Relaxed structures: P4/mbm V3B2(100) on Pm-3m LaMg(110)

4 cells of V3B2(100) on 3 of LaMg(110), with [010] along [1-10]; the film is strained by −1.0% and −1.6% in the plane and +0.6% along its normal. The learned potential PET-MAD placed the film on the substrate, for up to three pairs of terminations. DFT then relaxed up to 6 Å on each side of the interface, with the rest of the substrate held and the rest of the film rigid, and the same atoms of each slab alone.

The interface (32 B, 15 La, 15 Mg and 48 V atoms), relaxed in r2SCAN+rVV10:
110
Lattice="0 5.6052 0 -11.8903 0 0 0 0 38.4" pbc="T T F"
Mg -9.91 2.794 7.432
Mg -5.946 2.794 7.432
Mg -1.983 2.794 7.432
La -7.928 5.597 7.425
La -3.965 5.597 7.425
La -0.001 5.597 7.425
Mg -9.905 0.003 10.109
Mg -5.942 0.003 10.109
Mg -1.978 0.003 10.109
La -7.928 2.804 10.141
La -3.965 2.804 10.141
La -0.001 2.804 10.141
La -7.927 0 12.923
La -3.963 0 12.923
La 0 0 12.923
Mg -9.909 2.803 12.923
Mg -5.945 2.803 12.923
Mg -1.982 2.803 12.923
La -3.913 2.228 15.49
La -0.048 2.228 15.49
Mg -1.981 4.991 15.808
La -7.926 2.263 15.865
Mg -9.996 5.018 15.882
Mg -5.855 5.018 15.882
Mg -1.979 2.449 18.205
Mg -10.416 2.474 18.261
Mg -5.435 2.477 18.26
La -7.927 4.989 18.87
La -3.786 5.186 18.89
La -0.172 5.185 18.89
V -3.518 2.24 20.634
V -0.438 2.24 20.634
V -9.337 2.187 20.71
V -6.507 2.186 20.71
B -1.978 0.621 20.889
B -10.829 0.645 20.995
B -5.016 0.645 20.996
B -7.922 0.63 21.122
V -1.977 4.018 21.438
V -10.825 4.016 21.476
V -5.02 4.017 21.477
V -7.922 4.005 21.595
B -1.977 1.846 22.164
B -10.885 1.857 22.235
B -4.96 1.857 22.236
B -7.922 1.847 22.314
V -3.467 0.19 22.522
V -0.488 0.19 22.521
V -9.408 0.192 22.627
V -6.437 0.192 22.627
V -9.415 3.016 23.433
V -6.429 3.016 23.433
V -3.459 3.01 23.391
V -0.495 3.01 23.391
B -1.977 4.632 23.743
B -10.911 4.627 23.774
B -7.922 4.626 23.818
B -4.934 4.627 23.774
V -10.905 1.21 24.432
V -4.94 1.21 24.432
V -1.977 1.213 24.401
V -7.922 1.208 24.463
B -1.977 3.388 25.038
B -10.907 3.389 25.056
B -7.922 3.387 25.077
B -4.937 3.389 25.057
V -9.416 5.012 25.443
V -6.428 5.012 25.443
V -3.456 5.019 25.42
V -0.498 5.019 25.42
V -9.408 2.212 26.279
V -6.436 2.212 26.279
V -3.463 2.212 26.279
V -0.491 2.212 26.279
B -10.895 0.588 26.66
B -7.922 0.588 26.66
B -4.95 0.588 26.66
B -1.977 0.588 26.66
V -10.895 4.014 27.272
V -7.922 4.014 27.272
V -4.95 4.014 27.272
V -1.977 4.014 27.272
B -10.895 1.829 27.944
B -7.922 1.829 27.944
B -4.95 1.829 27.944
B -1.977 1.829 27.944
V -9.408 0.22 28.301
V -6.435 0.22 28.301
V -3.463 0.22 28.301
V -0.49 0.22 28.301
V -9.408 3.011 29.103
V -6.436 3.011 29.103
V -3.463 3.011 29.103
V -0.491 3.011 29.103
B -10.895 4.691 29.475
B -7.922 4.691 29.475
B -4.949 4.691 29.475
B -1.977 4.691 29.475
V -10.894 1.234 30.273
V -7.921 1.234 30.273
V -4.949 1.234 30.273
V -1.976 1.234 30.273
B -10.895 3.439 30.661
B -7.923 3.439 30.661
B -4.95 3.439 30.661
B -1.978 3.439 30.661
V -9.409 4.888 31.034
V -6.436 4.888 31.034
V -3.463 4.888 31.034
V -0.491 4.888 31.034

The strained slab of P4/mbm V3B2(100) alone (32 B and 48 V atoms), relaxed in r2SCAN+rVV10:
80
Lattice="0 5.6052 0 -11.8903 0 0 0 0 24" pbc="T T F"
V -9.408 2.058 6.817
V -6.436 2.058 6.817
V -3.463 2.058 6.817
V -0.491 2.058 6.817
B -10.895 0.608 7.187
B -7.922 0.608 7.187
B -4.949 0.608 7.188
B -1.977 0.609 7.187
V -10.895 3.963 7.589
V -7.922 3.963 7.589
V -4.95 3.963 7.589
V -1.977 3.963 7.589
B -10.895 1.84 8.393
B -7.922 1.84 8.393
B -4.949 1.84 8.393
B -1.977 1.84 8.393
V -9.408 0.137 8.731
V -6.436 0.137 8.731
V -3.463 0.137 8.731
V -0.491 0.137 8.731
V -9.408 2.969 9.552
V -6.436 2.969 9.552
V -3.463 2.969 9.552
V -0.491 2.969 9.552
B -10.895 4.572 9.911
B -7.922 4.572 9.911
B -4.949 4.572 9.911
B -1.977 4.572 9.911
V -10.895 1.156 10.57
V -7.922 1.156 10.57
V -4.949 1.156 10.57
V -1.977 1.156 10.57
B -10.895 3.337 11.193
B -7.922 3.337 11.193
B -4.949 3.337 11.193
B -1.977 3.337 11.193
V -9.408 4.966 11.571
V -6.436 4.966 11.571
V -3.463 4.966 11.571
V -0.491 4.966 11.571
V -9.408 2.16 12.417
V -6.436 2.16 12.417
V -3.463 2.16 12.417
V -0.491 2.16 12.417
B -10.895 0.536 12.798
B -7.922 0.536 12.798
B -4.949 0.536 12.798
B -1.977 0.536 12.798
V -10.895 3.963 13.41
V -7.922 3.963 13.41
V -4.95 3.963 13.41
V -1.977 3.963 13.41
B -10.895 1.777 14.081
B -7.922 1.777 14.081
B -4.95 1.777 14.081
B -1.977 1.777 14.081
V -9.408 0.168 14.439
V -6.435 0.168 14.439
V -3.463 0.168 14.439
V -0.49 0.168 14.439
V -9.408 2.959 15.241
V -6.436 2.959 15.241
V -3.463 2.959 15.241
V -0.49 2.959 15.241
B -10.895 4.64 15.613
B -7.922 4.64 15.613
B -4.949 4.64 15.613
B -1.977 4.64 15.613
V -10.894 1.182 16.411
V -7.921 1.182 16.411
V -4.949 1.182 16.411
V -1.976 1.182 16.411
B -10.895 3.388 16.799
B -7.923 3.388 16.799
B -4.95 3.388 16.799
B -1.978 3.388 16.799
V -9.409 4.836 17.172
V -6.436 4.836 17.172
V -3.463 4.836 17.172
V -0.491 4.836 17.172

The interface (32 B, 15 La, 15 Mg and 48 V atoms), relaxed in r2SCAN+rVV10:
110
Lattice="0 5.6052 0 -11.8903 0 0 0 0 38.4" pbc="T T F"
Mg -9.91 2.794 7.446
Mg -5.946 2.794 7.446
Mg -1.983 2.794 7.446
La -7.928 5.597 7.439
La -3.965 5.597 7.439
La -0.001 5.597 7.439
Mg -9.905 0.003 10.123
Mg -5.942 0.003 10.123
Mg -1.978 0.003 10.123
La -7.928 2.804 10.155
La -3.965 2.804 10.155
La -0.001 2.804 10.155
La -7.927 0 12.937
La -3.963 0 12.937
La 0 0 12.937
Mg -9.909 2.803 12.937
Mg -5.945 2.803 12.937
Mg -1.982 2.803 12.937
La -3.96 2.148 15.489
La -7.914 2.188 15.626
La -0.011 2.185 15.617
Mg -9.909 4.949 15.79
Mg -5.891 4.942 15.826
Mg -2.031 4.941 15.829
Mg -5.707 2.405 18.226
Mg -2.196 2.403 18.222
Mg -9.922 2.626 18.325
La -11.881 5.236 18.702
La -7.932 5.239 18.698
La -3.96 5.112 18.83
B -5.429 3.286 20.431
B -2.435 3.291 20.426
B -11.355 3.2 20.455
B -8.399 3.196 20.455
V -6.876 1.704 20.745
V -3.931 1.748 20.679
V -0.987 1.709 20.742
V -9.877 1.634 20.789
V -9.878 4.455 21.463
V -6.884 4.467 21.494
V -0.979 4.468 21.497
V -3.93 4.447 21.565
B -11.374 0.478 21.853
B -8.379 0.477 21.852
B -5.403 0.502 21.873
B -2.459 0.504 21.874
V -11.36 2.626 22.546
V -8.393 2.625 22.547
V -5.423 2.647 22.538
V -2.439 2.648 22.536
B -11.365 4.82 23.108
B -8.388 4.819 23.107
B -5.418 4.846 23.135
B -2.444 4.847 23.136
V -9.876 0.829 23.549
V -6.901 0.845 23.55
V -0.962 0.846 23.55
V -3.931 0.855 23.556
V -9.876 3.663 24.352
V -6.905 3.668 24.355
V -3.931 3.668 24.361
V -0.957 3.669 24.355
B -11.362 2.023 24.753
B -8.39 2.023 24.753
B -5.418 2.031 24.752
B -2.444 2.031 24.752
V -11.363 5.442 25.369
V -8.389 5.442 25.369
V -5.418 5.448 25.375
V -2.444 5.448 25.375
B -11.363 3.272 26.018
B -8.39 3.272 26.018
B -5.418 3.272 26.018
B -2.445 3.272 26.018
V -9.876 1.643 26.393
V -6.904 1.643 26.393
V -3.931 1.643 26.393
V -0.958 1.643 26.393
V -9.876 4.446 27.218
V -6.903 4.446 27.218
V -3.931 4.446 27.218
V -0.958 4.446 27.218
B -11.363 0.463 27.607
B -8.39 0.463 27.607
B -5.418 0.463 27.607
B -2.445 0.463 27.607
V -11.363 2.655 28.226
V -8.39 2.655 28.226
V -5.418 2.655 28.226
V -2.445 2.655 28.226
B -11.363 4.795 28.911
B -8.391 4.795 28.911
B -5.418 4.795 28.911
B -2.446 4.795 28.911
V -9.877 0.803 29.277
V -6.904 0.803 29.277
V -3.932 0.803 29.277
V -0.959 0.803 29.277
V -9.877 3.618 30.063
V -6.905 3.618 30.063
V -3.932 3.618 30.063
V -0.96 3.618 30.063
B -11.364 2.041 30.332
B -8.391 2.041 30.332
B -5.419 2.041 30.332
B -2.446 2.041 30.332
V -11.361 0.02 31.032
V -8.389 0.02 31.032
V -5.416 0.02 31.032
V -2.443 0.02 31.032

The strained slab of P4/mbm V3B2(100) alone (32 B and 48 V atoms), relaxed in r2SCAN+rVV10:
80
Lattice="0 5.6052 0 -11.8903 0 0 0 0 24" pbc="T T F"
B -11.361 3.2 6.717
B -8.388 3.2 6.717
B -5.415 3.2 6.717
B -2.443 3.2 6.717
V -9.874 1.716 6.971
V -6.902 1.716 6.971
V -3.929 1.716 6.971
V -0.957 1.716 6.971
V -9.874 4.449 7.669
V -6.902 4.449 7.669
V -3.929 4.449 7.669
V -0.957 4.449 7.669
B -11.361 0.482 8.099
B -8.388 0.482 8.099
B -5.415 0.482 8.099
B -2.443 0.482 8.099
V -11.361 2.611 8.783
V -8.388 2.611 8.783
V -5.415 2.611 8.783
V -2.443 2.611 8.783
B -11.361 4.802 9.327
B -8.388 4.802 9.327
B -5.415 4.802 9.327
B -2.443 4.802 9.327
V -9.874 0.807 9.773
V -6.902 0.807 9.773
V -3.929 0.807 9.773
V -0.957 0.807 9.773
V -9.874 3.645 10.576
V -6.902 3.645 10.576
V -3.929 3.645 10.576
V -0.957 3.645 10.576
B -11.36 1.995 10.978
B -8.388 1.995 10.978
B -5.415 1.995 10.978
B -2.443 1.995 10.978
V -11.361 5.414 11.603
V -8.388 5.414 11.603
V -5.415 5.414 11.603
V -2.443 5.414 11.603
B -11.361 3.245 12.242
B -8.389 3.245 12.242
B -5.416 3.245 12.242
B -2.443 3.245 12.242
V -9.874 1.616 12.617
V -6.902 1.616 12.617
V -3.929 1.616 12.617
V -0.956 1.616 12.617
V -9.874 4.419 13.441
V -6.901 4.419 13.441
V -3.929 4.419 13.441
V -0.956 4.419 13.441
B -11.361 0.436 13.831
B -8.388 0.436 13.831
B -5.415 0.436 13.831
B -2.443 0.436 13.831
V -11.361 2.628 14.45
V -8.388 2.628 14.45
V -5.416 2.628 14.45
V -2.443 2.628 14.45
B -11.361 4.769 15.134
B -8.389 4.769 15.134
B -5.416 4.769 15.134
B -2.444 4.769 15.134
V -9.875 0.777 15.501
V -6.902 0.777 15.501
V -3.93 0.777 15.501
V -0.957 0.777 15.501
V -9.875 3.591 16.287
V -6.903 3.591 16.287
V -3.93 3.591 16.287
V -0.958 3.591 16.287
B -11.362 2.015 16.556
B -8.389 2.015 16.556
B -5.417 2.015 16.556
B -2.444 2.015 16.556
V -11.359 5.599 17.256
V -8.387 5.599 17.256
V -5.414 5.599 17.256
V -2.441 5.599 17.256

The interface (32 B, 15 La, 15 Mg and 48 V atoms), relaxed in r2SCAN+rVV10:
110
Lattice="0 5.6052 0 -11.8903 0 0 0 0 38.4" pbc="T T F"
Mg -9.91 2.794 7.309
Mg -5.946 2.794 7.309
Mg -1.983 2.794 7.309
La -7.928 5.597 7.302
La -3.965 5.597 7.302
La -0.001 5.597 7.302
Mg -9.905 0.003 9.986
Mg -5.942 0.003 9.986
Mg -1.978 0.003 9.986
La -7.928 2.804 10.018
La -3.965 2.804 10.018
La -0.001 2.804 10.018
La -7.927 0 12.801
La -3.963 0 12.801
La 0 0 12.801
Mg -9.909 2.803 12.801
Mg -5.945 2.803 12.801
Mg -1.982 2.803 12.801
La -7.928 2.642 15.436
La -11.822 2.622 15.471
La -4.007 2.62 15.51
Mg -9.901 5.406 15.846
Mg -5.947 5.405 15.836
Mg -1.966 5.4 15.766
Mg -1.915 2.673 17.955
Mg -6.164 2.802 18.147
Mg -9.712 2.804 18.158
La -3.808 5.431 18.913
La -0.14 5.448 18.908
La -7.89 5.576 18.851
V -11.083 2.203 20.544
V -4.872 2.189 20.55
V -7.961 2.259 20.522
V -2.04 2.175 20.584
B -5.028 5.531 21.248
B -2.02 5.547 21.159
B -10.926 5.524 21.279
B -7.971 5.499 21.373
V -9.467 3.848 21.595
V -6.477 3.849 21.606
V -3.515 3.889 21.693
V -0.542 3.885 21.686
V -3.517 1.084 22.349
V -9.456 1.099 22.358
V -6.49 1.099 22.363
V -0.536 1.087 22.355
B -10.941 2.699 22.783
B -7.973 2.71 22.777
B -5.003 2.696 22.784
B -2.027 2.685 22.794
V -10.936 4.869 23.423
V -7.973 4.863 23.442
V -5.007 4.87 23.417
V -2.026 4.868 23.406
B -10.943 1.442 24.038
B -7.972 1.444 24.034
B -5 1.441 24.038
B -2.027 1.438 24.045
V -9.457 3.071 24.44
V -6.487 3.071 24.44
V -3.516 3.063 24.446
V -0.537 3.064 24.445
V -3.514 0.273 25.25
V -0.539 0.274 25.25
V -9.457 0.276 25.255
V -6.486 0.276 25.254
B -10.944 4.249 25.638
B -7.972 4.249 25.642
B -5 4.249 25.636
B -2.026 4.25 25.634
V -10.944 2.072 26.278
V -7.971 2.072 26.278
V -4.999 2.072 26.278
V -2.026 2.072 26.278
B -10.944 5.498 26.905
B -7.972 5.498 26.905
B -4.999 5.498 26.905
B -2.027 5.498 26.905
V -9.458 3.861 27.291
V -6.486 3.861 27.291
V -3.513 3.861 27.291
V -0.54 3.861 27.291
V -9.458 1.078 28.098
V -6.485 1.078 28.098
V -3.513 1.078 28.098
V -0.54 1.078 28.098
B -10.945 2.698 28.54
B -7.973 2.698 28.54
B -5 2.698 28.54
B -2.027 2.698 28.54
V -10.944 4.871 29.088
V -7.971 4.871 29.088
V -4.999 4.871 29.088
V -2.026 4.871 29.088
B -10.944 1.405 29.771
B -7.972 1.405 29.771
B -4.999 1.405 29.771
B -2.026 1.405 29.771
V -9.46 3.037 30.199
V -6.487 3.037 30.199
V -3.515 3.037 30.199
V -0.542 3.037 30.199
V -9.46 0.185 30.914
V -6.487 0.185 30.914
V -3.514 0.185 30.914
V -0.542 0.185 30.914
B -10.945 4.313 31.14
B -7.973 4.313 31.14
B -5 4.313 31.14
B -2.027 4.313 31.14

The strained slab of P4/mbm V3B2(100) alone (32 B and 48 V atoms), relaxed in r2SCAN+rVV10:
80
Lattice="0 5.6052 0 -11.8903 0 0 0 0 24" pbc="T T F"
V -11.092 1.991 6.704
V -7.806 2.005 6.707
V -5.144 1.989 6.705
V -1.861 2.003 6.706
B -10.897 5.498 7.413
B -8.005 5.5 7.413
B -4.952 5.498 7.414
B -2.06 5.5 7.412
V -9.45 3.852 7.705
V -6.478 3.904 7.68
V -3.505 3.853 7.705
V -0.533 3.905 7.68
V -9.45 1.084 8.513
V -6.478 1.09 8.487
V -3.505 1.084 8.513
V -0.533 1.09 8.487
B -10.944 2.703 8.866
B -7.956 2.704 8.867
B -4.999 2.703 8.866
B -2.011 2.704 8.867
V -10.923 4.853 9.539
V -7.977 4.853 9.539
V -4.978 4.853 9.539
V -2.032 4.854 9.539
B -10.936 1.445 10.166
B -7.965 1.445 10.166
B -4.991 1.445 10.166
B -2.02 1.446 10.166
V -9.45 3.067 10.549
V -6.478 3.076 10.548
V -3.505 3.067 10.549
V -0.533 3.077 10.548
V -9.45 0.276 11.37
V -6.478 0.274 11.374
V -3.505 0.276 11.37
V -0.533 0.274 11.374
B -10.938 4.251 11.753
B -7.963 4.251 11.753
B -4.993 4.251 11.753
B -2.018 4.251 11.753
V -10.937 2.076 12.392
V -7.964 2.076 12.392
V -4.991 2.076 12.392
V -2.019 2.076 12.392
B -10.937 5.502 13.019
B -7.964 5.502 13.019
B -4.992 5.502 13.019
B -2.019 5.502 13.019
V -9.451 3.865 13.405
V -6.478 3.865 13.405
V -3.506 3.865 13.405
V -0.533 3.865 13.405
V -9.45 1.082 14.212
V -6.478 1.082 14.212
V -3.505 1.082 14.212
V -0.533 1.082 14.212
B -10.938 2.702 14.654
B -7.965 2.702 14.654
B -4.992 2.702 14.654
B -2.02 2.702 14.654
V -10.936 4.875 15.202
V -7.964 4.875 15.202
V -4.991 4.875 15.202
V -2.019 4.875 15.202
B -10.937 1.409 15.886
B -7.964 1.409 15.886
B -4.992 1.409 15.886
B -2.019 1.409 15.886
V -9.452 3.041 16.314
V -6.48 3.041 16.314
V -3.507 3.041 16.314
V -0.535 3.041 16.314
V -9.452 0.188 17.028
V -6.48 0.188 17.028
V -3.507 0.188 17.028
V -0.534 0.188 17.028
B -10.938 4.317 17.255
B -7.965 4.317 17.255
B -4.992 4.317 17.255
B -2.02 4.317 17.255
